Relaxed structures from a DFT study of Zr on Al's site at the intrinsic stacking fault on (111) in Al (Fm-3m)

They can include metastable forms, forms that only their symmetry keeps from distorting, and reference structures, such as a clean host or a free molecule. Many lattices were held, and may come from another functional. Learned potentials proposed many of the starting structures, and made any amorphous part.

A periodic cell with the fault and a point defect at one site (131 Al and 1 Zr atoms), relaxed in r2SCAN:
132
Lattice="8.4618 -4.8854 0 0 9.7708 0 0 0 25.3872" pbc="T T T"
Al 5.64 -3.256 2.273
Al 8.46 -3.256 2.273
Al 4.234 -0.816 2.27
Al 7.05 -0.813 2.273
Al 2.823 1.63 2.273
Al 5.643 1.629 2.273
Al 1.41 4.075 2.27
Al 4.232 4.072 2.273
Al 7.048 4.069 2.27
Al 0 6.512 2.273
Al 2.821 6.512 2.273
Al 1.41 8.954 2.273
Al 2.823 -1.63 4.571
Al 5.643 -1.63 4.574
Al 1.41 0.814 4.584
Al 4.233 0.812 4.571
Al 7.051 0.814 4.57
Al 0 3.26 4.571
Al 2.82 3.26 4.571
Al 5.639 3.256 4.574
Al 8.459 3.256 4.571
Al 1.41 5.702 4.574
Al 4.231 5.7 4.57
Al 7.049 5.698 4.571
Al 4.238 -2.443 6.871
Al 7.055 -2.444 6.869
Al 2.827 -0.004 6.891
Al 5.646 -0.006 6.871
Al 4.228 2.441 6.869
Al 7.044 2.442 6.871
Al 1.41 2.45 6.891
Al 0.003 4.892 6.871
Al 2.817 4.892 6.871
Al 5.637 4.879 6.871
Al 8.455 4.882 6.891
Al 1.41 7.332 6.869
Al 8.451 -3.251 9.185
Al 4.252 -0.826 9.178
Al 7.06 -0.812 9.167
Al 2.831 1.635 9.185
Al 5.639 1.62 9.167
Al 8.456 1.635 9.167
Al 1.41 4.095 9.178
Al 4.222 4.073 9.167
Al 7.031 4.059 9.178
Al 2.826 6.52 9.167
Al 5.644 6.506 9.167
Al 1.41 8.944 9.185
Al 5.63 -1.622 11.491
Al 8.429 -1.585 11.502
Al 4.285 0.821 11.502
Al 7.051 0.814 11.496
Al 8.441 3.207 11.502
Al 2.853 3.3 11.502
Al 5.653 3.263 11.491
Al 1.41 5.687 11.491
Al 4.231 5.7 11.496
Al 6.998 5.706 11.502
Al 2.841 8.093 11.502
Zr 1.41 0.814 11.597
Al 4.247 -0.824 13.836
Al 7.042 -0.806 13.841
Al 5.653 1.632 13.841
Al 8.459 1.616 13.841
Al 1.41 4.09 13.836
Al 4.24 4.079 13.841
Al 7.035 4.062 13.836
Al 2.823 6.502 13.841
Al 5.629 6.518 13.841
Al 8.412 -3.228 13.895
Al 2.871 1.657 13.895
Al 1.41 8.899 13.895
Al 2.832 -1.633 16.153
Al 5.643 -1.629 16.158
Al 1.41 0.814 16.194
Al 4.241 0.807 16.153
Al 7.051 0.814 16.157
Al 0.001 3.269 16.153
Al 2.819 3.269 16.153
Al 5.64 3.256 16.158
Al 8.451 3.252 16.153
Al 1.41 5.701 16.158
Al 4.231 5.7 16.157
Al 7.042 5.692 16.153
Al 4.238 -2.447 18.463
Al 7.051 -2.442 18.452
Al 2.832 -0.007 18.454
Al 5.649 -0.004 18.463
Al 4.231 2.443 18.452
Al 7.044 2.439 18.463
Al 1.41 2.456 18.454
Al 0 4.894 18.463
Al 2.82 4.894 18.463
Al 5.634 4.881 18.463
Al 8.45 4.879 18.454
Al 1.41 7.328 18.452
Al 5.643 -3.256 20.762
Al 8.459 -3.256 20.756
Al 4.235 -0.817 20.766
Al 7.052 -0.816 20.762
Al 2.823 1.63 20.756
Al 5.64 1.629 20.762
Al 1.41 4.076 20.766
Al 4.231 4.069 20.762
Al 7.047 4.069 20.766
Al 0.001 6.515 20.762
Al 2.819 6.515 20.762
Al 1.41 8.954 20.756
Al 5.642 -1.629 23.058
Al 8.46 -1.627 23.063
Al 1.41 0.814 23.061
Al 4.233 0.815 23.063
Al 7.051 0.814 23.056
Al 2.822 3.259 23.063
Al 5.641 3.257 23.058
Al 8.461 3.255 23.063
Al 1.41 5.7 23.058
Al 4.231 5.7 23.056
Al 7.049 5.7 23.063
Al 2.821 8.14 23.063
Al 4.231 -2.442 25.358
Al 7.05 -2.442 25.363
Al 2.823 -0.001 25.36
Al 5.641 -0.001 25.358
Al 1.41 2.445 25.36
Al 4.233 2.444 25.363
Al 7.051 2.443 25.358
Al 0.001 4.886 25.358
Al 2.82 4.886 25.358
Al 5.641 4.885 25.358
Al 8.459 4.884 25.36
Al 1.41 7.326 25.363

A periodic cell with the fault and a point defect at one site (131 Al and 1 Zr atoms), relaxed in r2SCAN:
132
Lattice="8.4618 -4.8854 0 0 9.7708 0 0 0 25.3872" pbc="T T T"
Al 5.641 -3.257 2.265
Al 8.459 -3.259 2.267
Al 4.234 -0.816 2.267
Al 7.054 -0.816 2.269
Al 2.821 1.628 2.278
Al 5.644 1.626 2.267
Al 1.411 4.075 2.267
Al 4.23 4.075 2.267
Al 7.048 4.069 2.269
Al 0 6.514 2.265
Al 2.821 6.517 2.269
Al 1.407 8.955 2.267
Al 2.821 -1.624 4.562
Al 5.65 -1.63 4.564
Al 1.403 0.81 4.582
Al 4.238 0.81 4.582
Al 7.057 0.807 4.564
Al 0.004 3.255 4.562
Al 2.821 3.265 4.582
Al 5.637 3.255 4.562
Al 8.452 3.256 4.564
Al 1.414 5.708 4.564
Al 4.227 5.708 4.564
Al 7.046 5.692 4.564
Al 7.058 -2.452 6.868
Al 4.236 -2.432 6.868
Al 2.821 -0.01 6.879
Al 5.662 -0.012 6.874
Al 1.401 2.448 6.879
Al 4.24 2.448 6.879
Al 7.045 2.433 6.868
Al 0.012 4.885 6.868
Al 2.821 4.91 6.874
Al 5.63 4.885 6.868
Al 8.441 4.873 6.874
Al 1.405 7.339 6.868
Al 5.641 -3.257 9.183
Al 8.41 -3.266 9.189
Al 4.265 -0.855 9.189
Al 7.057 -0.817 9.18
Al 5.693 1.619 9.189
Al 1.392 4.121 9.189
Al 4.249 4.121 9.189
Al 7.046 4.068 9.18
Al 0 6.514 9.183
Al 2.821 6.52 9.18
Al 1.376 8.916 9.189
Zr 2.821 1.628 9.28
Al 5.647 -1.637 11.516
Al 8.446 -1.619 11.511
Al 7.061 0.814 11.516
Al 8.456 3.249 11.516
Al 5.657 3.266 11.511
Al 1.406 5.708 11.516
Al 4.235 5.708 11.516
Al 7.042 5.699 11.516
Al 2.821 8.124 11.511
Al 1.364 0.788 11.573
Al 4.277 0.788 11.573
Al 2.821 3.31 11.573
Al 5.641 -3.257 13.844
Al 8.45 -3.252 13.84
Al 4.232 -0.827 13.84
Al 7.047 -0.811 13.846
Al 5.653 1.634 13.84
Al 1.4 4.078 13.84
Al 4.241 4.078 13.84
Al 7.056 4.074 13.846
Al 0 6.514 13.844
Al 2.821 6.508 13.846
Al 1.409 8.944 13.84
Al 2.821 1.628 13.883
Al 5.648 -1.632 16.163
Al 8.459 -1.627 16.154
Al 1.398 0.807 16.153
Al 4.243 0.807 16.153
Al 7.058 0.81 16.163
Al 2.821 3.271 16.153
Al 5.643 3.258 16.154
Al 8.455 3.253 16.163
Al 1.41 5.707 16.163
Al 4.231 5.707 16.163
Al 7.045 5.696 16.163
Al 2.821 8.14 16.154
Al 2.821 -0.002 18.447
Al 1.408 2.444 18.447
Al 4.233 2.444 18.447
Al 4.229 -2.442 18.454
Al 7.053 -2.442 18.454
Al 5.645 -0.002 18.458
Al 7.05 2.444 18.454
Al 0 4.884 18.454
Al 2.821 4.89 18.458
Al 5.642 4.884 18.454
Al 8.458 4.883 18.458
Al 1.412 7.329 18.454
Al 5.641 -3.257 20.753
Al 8.46 -3.256 20.759
Al 4.231 -0.816 20.759
Al 7.053 -0.815 20.754
Al 2.821 1.628 20.758
Al 5.643 1.629 20.759
Al 1.409 4.072 20.759
Al 4.232 4.072 20.759
Al 7.05 4.07 20.754
Al 0 6.514 20.753
Al 2.821 6.515 20.754
Al 1.41 8.955 20.759
Al 7.052 -4.071 23.052
Al 5.641 -1.628 23.052
Al 8.461 -1.628 23.056
Al 1.408 0.813 23.055
Al 4.233 0.813 23.055
Al 7.051 0.814 23.052
Al 2.821 3.259 23.055
Al 5.642 3.258 23.056
Al 1.41 5.699 23.052
Al 4.231 5.699 23.052
Al 0 8.143 23.052
Al 2.821 8.141 23.056
Al 7.05 -2.442 25.355
Al 2.821 -0.002 25.354
Al 5.645 -0.002 25.353
Al 8.46 0.001 25.355
Al 1.408 2.444 25.354
Al 4.233 2.444 25.354
Al 7.053 2.443 25.355
Al 2.821 4.889 25.353
Al 5.643 4.886 25.355
Al 8.458 4.883 25.353
Al 1.41 7.326 25.355
Al 4.231 7.326 25.355

A periodic cell with the fault and a point defect at one site (131 Al and 1 Zr atoms), relaxed in r2SCAN:
132
Lattice="8.4618 -4.8854 0 0 9.7708 0 0 0 25.3872" pbc="T T T"
Al 5.642 -3.258 2.255
Al 1.423 -0.821 2.263
Al 4.238 -0.822 2.261
Al 7.055 -0.804 2.261
Al 0 1.643 2.263
Al 2.819 1.628 2.255
Al 5.631 1.626 2.261
Al 1.407 4.081 2.261
Al 4.224 4.063 2.261
Al 7.039 4.064 2.263
Al 0 6.515 2.255
Al 2.831 6.512 2.261
Al 7.032 -4.06 4.541
Al 1.43 0.826 4.541
Al 0 8.119 4.541
Al 2.836 -1.637 4.573
Al 5.65 -1.626 4.564
Al 4.229 0.806 4.564
Al 7.045 0.82 4.564
Al 5.626 3.248 4.573
Al 0 3.274 4.573
Al 2.812 3.26 4.564
Al 1.417 5.706 4.564
Al 4.233 5.691 4.564
Al 4.23 -2.442 6.892
Al 7.028 -2.403 6.892
Zr 0 0 6.876
Al 2.867 0 6.892
Al 5.641 0 6.896
Al 4.232 2.443 6.892
Al 7.029 2.403 6.892
Al 1.434 2.482 6.892
Al 0 4.884 6.892
Al 2.821 4.885 6.896
Al 5.595 4.886 6.892
Al 1.433 7.288 6.892
Al 5.626 -3.248 9.207
Al 1.427 -0.824 9.232
Al 4.229 -0.804 9.215
Al 7.043 -0.821 9.215
Al 0 1.647 9.232
Al 2.835 1.637 9.207
Al 5.651 1.625 9.215
Al 1.418 4.064 9.215
Al 4.233 4.082 9.215
Al 7.035 4.062 9.232
Al 0 6.497 9.207
Al 2.811 6.51 9.215
Al 7.04 -4.065 11.517
Al 2.818 -1.627 11.533
Al 5.632 -1.623 11.529
Al 1.422 0.821 11.517
Al 4.241 0.819 11.529
Al 7.051 0.803 11.529
Al 0 3.254 11.533
Al 2.83 3.263 11.529
Al 5.644 3.259 11.533
Al 1.411 5.689 11.529
Al 4.221 5.705 11.529
Al 0 8.129 11.517
Al 5.638 -3.255 13.847
Al 1.414 -0.817 13.836
Al 0 1.633 13.836
Al 2.824 1.63 13.847
Al 7.048 4.069 13.836
Al 0 6.51 13.847
Al 4.235 -0.816 13.855
Al 7.051 -0.81 13.855
Al 5.638 1.626 13.855
Al 1.411 4.075 13.855
Al 4.227 4.07 13.855
Al 2.824 6.511 13.855
Al 7.05 -4.07 16.147
Al 1.412 0.815 16.147
Al 0 8.141 16.147
Al 2.822 -1.629 16.158
Al 5.641 -1.629 16.157
Al 4.23 0.815 16.157
Al 7.052 0.815 16.157
Al 0 3.259 16.158
Al 2.821 3.256 16.157
Al 5.639 3.256 16.158
Al 1.409 5.7 16.157
Al 4.232 5.7 16.157
Al 4.23 -2.442 18.447
Al 5.641 0 18.447
Al 4.232 2.443 18.447
Al 0 4.884 18.447
Al 2.821 4.885 18.447
Al 7.05 -2.442 18.451
Al 0 0 18.452
Al 2.822 0.001 18.451
Al 1.412 2.444 18.451
Al 7.052 2.441 18.451
Al 5.639 4.887 18.451
Al 1.41 7.326 18.451
Al 4.23 -0.814 20.748
Al 7.052 -0.815 20.748
Al 5.642 1.629 20.748
Al 1.41 4.07 20.748
Al 4.232 4.071 20.748
Al 2.82 6.515 20.748
Al 5.639 -3.256 20.751
Al 1.413 -0.816 20.751
Al 0 1.632 20.751
Al 2.823 1.63 20.751
Al 7.049 4.07 20.751
Al 0 6.512 20.751
Al 7.049 -4.07 23.048
Al 2.823 -1.63 23.047
Al 5.64 -1.628 23.047
Al 1.413 0.816 23.048
Al 4.232 0.815 23.047
Al 7.052 0.813 23.047
Al 0 3.26 23.047
Al 2.821 3.257 23.047
Al 5.639 3.256 23.047
Al 1.41 5.699 23.047
Al 4.23 5.7 23.047
Al 0 8.14 23.048
Al 4.234 -2.444 25.349
Al 7.051 -2.439 25.346
Al 2.824 -0.001 25.346
Al 5.641 0 25.347
Al 1.411 2.447 25.346
Al 4.228 2.441 25.349
Al 7.048 2.44 25.346
Al 0 4.888 25.349
Al 2.821 4.885 25.347
Al 5.637 4.884 25.346
Al 1.413 7.325 25.346
Al 0 0 25.351

A periodic cell with the fault and a point defect at one site (131 Al and 1 Zr atoms), relaxed in r2SCAN:
132
Lattice="8.4618 -4.8854 0 0 9.7708 0 0 0 25.3872" pbc="T T T"
Al 5.641 -3.257 2.28
Al 8.417 -3.256 2.281
Al 4.253 -0.853 2.281
Al 7.052 -0.814 2.281
Zr 2.821 1.628 2.274
Al 5.686 1.629 2.281
Al 1.388 4.11 2.281
Al 4.254 4.11 2.281
Al 7.051 4.071 2.281
Al 0 6.514 2.28
Al 2.821 6.514 2.281
Al 1.388 8.918 2.281
Al 7.054 -4.062 4.607
Al 5.632 -1.631 4.607
Al 8.445 -1.619 4.6
Al 1.39 0.802 4.622
Al 4.251 0.802 4.622
Al 7.049 0.824 4.607
Al 2.821 3.281 4.622
Al 5.658 3.267 4.6
Al 1.403 5.693 4.607
Al 4.238 5.693 4.607
Al 0.009 8.14 4.607
Al 2.821 8.123 4.6
Al 7.044 -2.436 6.914
Al 0.002 0.001 6.919
Al 2.821 -0.014 6.907
Al 5.639 0.001 6.919
Al 8.452 0.003 6.914
Al 1.398 2.45 6.907
Al 4.243 2.45 6.907
Al 7.059 2.45 6.914
Al 2.821 4.883 6.919
Al 5.651 4.888 6.914
Al 1.413 7.318 6.914
Al 4.228 7.318 6.914
Al 5.641 -3.257 9.209
Al 8.458 -3.257 9.21
Al 4.233 -0.817 9.21
Al 7.049 -0.813 9.209
Al 2.821 1.628 9.205
Al 5.645 1.628 9.21
Al 1.409 4.074 9.21
Al 4.232 4.074 9.21
Al 7.054 4.072 9.209
Al 0 6.514 9.209
Al 2.821 6.511 9.209
Al 1.409 8.954 9.21
Al 5.643 -1.629 11.516
Al 8.46 -1.628 11.519
Al 1.407 0.812 11.517
Al 4.235 0.812 11.517
Al 7.052 0.813 11.516
Al 2.821 3.261 11.517
Al 5.643 3.258 11.519
Al 8.46 3.257 11.516
Al 1.411 5.701 11.516
Al 4.23 5.701 11.516
Al 7.051 5.698 11.516
Al 2.821 8.141 11.519
Al 5.641 -3.257 13.832
Al 8.459 -3.255 13.838
Al 4.231 -0.817 13.838
Al 7.05 -0.814 13.833
Al 2.821 1.628 13.842
Al 5.644 1.63 13.838
Al 1.408 4.073 13.838
Al 4.234 4.073 13.838
Al 7.052 4.072 13.833
Al 0 6.514 13.832
Al 2.821 6.513 13.833
Al 1.41 8.953 13.838
Al 7.052 -4.072 16.14
Al 5.641 -1.628 16.14
Al 8.459 -1.627 16.143
Al 1.408 0.813 16.144
Al 4.234 0.813 16.144
Al 7.051 0.814 16.14
Al 2.821 3.26 16.144
Al 5.644 3.259 16.143
Al 1.411 5.699 16.14
Al 4.23 5.699 16.14
Al 0 8.143 16.14
Al 2.821 8.139 16.143
Al 4.231 -2.444 18.435
Al 7.051 -2.443 18.435
Al 2.821 -0.004 18.437
Al 5.644 -0.002 18.435
Al 1.407 2.445 18.437
Al 4.234 2.445 18.437
Al 7.052 2.443 18.435
Al -0.001 4.886 18.435
Al 2.821 4.889 18.435
Al 5.642 4.886 18.435
Al 8.459 4.884 18.435
Al 1.41 7.327 18.435
Al 5.641 -3.257 20.738
Al 8.457 -3.257 20.737
Al 4.234 -0.818 20.737
Al 7.054 -0.815 20.739
Al 2.821 1.628 20.742
Al 5.646 1.628 20.737
Al 1.408 4.075 20.737
Al 4.233 4.075 20.737
Al 7.049 4.07 20.739
Al 0 6.514 20.738
Al 2.821 6.516 20.739
Al 1.408 8.953 20.737
Al 2.821 -1.628 23.029
Al 5.652 -1.631 23.036
Al 1.398 0.807 23.04
Al 4.244 0.807 23.04
Al 7.059 0.807 23.036
Al 0.001 3.257 23.029
Al 2.821 3.272 23.04
Al 5.641 3.257 23.029
Al 8.451 3.254 23.036
Al 1.413 5.71 23.036
Al 4.228 5.71 23.036
Al 7.044 5.692 23.036
Al 7.054 -2.451 25.341
Al 4.237 -2.437 25.341
Al 2.821 -0.025 25.32
Al 5.658 -0.01 25.348
Al 7.049 2.434 25.341
Al 1.389 2.455 25.32
Al 4.253 2.455 25.32
Al 0.008 4.887 25.341
Al 2.821 4.905 25.348
Al 5.633 4.887 25.341
Al 8.445 4.876 25.348
Al 1.404 7.334 25.341

A periodic cell with the fault and a point defect at one site (131 Al and 1 Zr atoms), relaxed in r2SCAN:
132
Lattice="8.4618 -4.8854 0 0 9.7708 0 0 0 25.3872" pbc="T T T"
Al 5.625 -3.247 2.297
Al 1.433 -0.828 2.323
Al 4.229 -0.807 2.303
Al 7.046 -0.82 2.303
Al 2.837 1.638 2.297
Al 5.649 1.626 2.303
Al 0 1.655 2.323
Al 1.416 4.066 2.303
Al 4.233 4.079 2.303
Al 7.028 4.058 2.323
Al 0 6.495 2.297
Al 2.813 6.512 2.303
Al 7.039 -4.064 4.602
Al 2.82 -1.628 4.614
Al 5.631 -1.626 4.606
Al 1.423 0.821 4.602
Al 4.238 0.822 4.606
Al 7.055 0.804 4.606
Al 0 3.256 4.614
Al 2.831 3.259 4.606
Al 5.642 3.257 4.614
Al 1.407 5.69 4.606
Al 4.224 5.708 4.606
Al 0 8.128 4.602
Al 4.228 -2.441 6.908
Al 7.049 -2.439 6.91
Al 0 0 6.905
Al 2.825 0 6.91
Al 5.641 0 6.908
Al 1.413 2.446 6.91
Al 4.234 2.444 6.908
Al 7.05 2.439 6.91
Al 0 4.882 6.908
Al 2.821 4.885 6.908
Al 5.637 4.886 6.91
Al 1.412 7.324 6.91
Al 5.639 -3.256 9.205
Al 1.414 -0.816 9.204
Al 4.232 -0.814 9.205
Al 7.051 -0.813 9.205
Al 0 1.633 9.204
Al 2.823 1.63 9.205
Al 5.641 1.627 9.205
Al 1.411 4.072 9.205
Al 4.229 4.071 9.205
Al 7.048 4.069 9.204
Al 0 6.512 9.205
Al 2.821 6.513 9.205
Al 7.049 -4.07 11.51
Al 2.823 -1.63 11.51
Al 5.643 -1.629 11.511
Al 1.413 0.816 11.51
Al 4.23 0.813 11.511
Al 7.051 0.816 11.511
Al 0 3.259 11.51
Al 2.819 3.257 11.511
Al 5.639 3.256 11.51
Al 1.411 5.701 11.511
Al 4.232 5.698 11.511
Al 0 8.14 11.51
Al 5.639 -3.256 13.828
Al 1.413 -0.816 13.828
Al 4.23 -0.813 13.827
Al 7.051 -0.816 13.827
Al 0 1.631 13.828
Al 2.823 1.63 13.828
Al 5.643 1.629 13.827
Al 1.411 4.07 13.827
Al 4.232 4.072 13.827
Al 7.049 4.07 13.828
Al 0 6.511 13.828
Al 2.819 6.514 13.827
Al 7.048 -4.069 16.134
Al 2.823 -1.63 16.133
Al 5.641 -1.627 16.133
Al 1.414 0.816 16.134
Al 4.232 0.814 16.133
Al 7.051 0.813 16.133
Al 0 3.259 16.133
Al 2.821 3.258 16.133
Al 5.639 3.256 16.133
Al 1.411 5.698 16.133
Al 4.229 5.699 16.133
Al 0 8.138 16.134
Al 4.234 -2.444 18.43
Al 7.05 -2.439 18.428
Al 0 0 18.433
Al 2.825 0 18.428
Al 5.641 0 18.43
Al 1.412 2.447 18.428
Al 4.228 2.441 18.43
Al 7.049 2.439 18.428
Al 0 4.889 18.43
Al 2.821 4.885 18.43
Al 5.637 4.885 18.428
Al 1.413 7.324 18.428
Al 5.642 -3.257 20.724
Al 1.423 -0.821 20.736
Al 4.238 -0.822 20.732
Al 7.055 -0.804 20.732
Al 0 1.643 20.736
Al 2.82 1.628 20.724
Al 5.631 1.626 20.732
Al 1.407 4.081 20.732
Al 4.224 4.063 20.732
Al 7.039 4.064 20.736
Al 0 6.514 20.724
Al 2.831 6.512 20.732
Al 7.028 -4.058 23.015
Al 2.837 -1.638 23.041
Al 5.649 -1.626 23.035
Al 1.433 0.828 23.015
Al 4.229 0.807 23.035
Al 7.046 0.82 23.035
Al 5.625 3.247 23.041
Al 0 3.276 23.041
Al 2.813 3.259 23.035
Al 1.416 5.705 23.035
Al 4.233 5.692 23.035
Al 0 8.116 23.015
Al 4.231 -2.443 25.363
Al 7.029 -2.404 25.363
Zr 0 0 25.363
Al 2.866 0 25.363
Al 5.641 0 25.363
Al 4.231 2.443 25.363
Al 7.029 2.404 25.363
Al 1.433 2.482 25.363
Al 0 4.885 25.363
Al 2.821 4.885 25.363
Al 5.596 4.885 25.363
Al 1.433 7.289 25.363
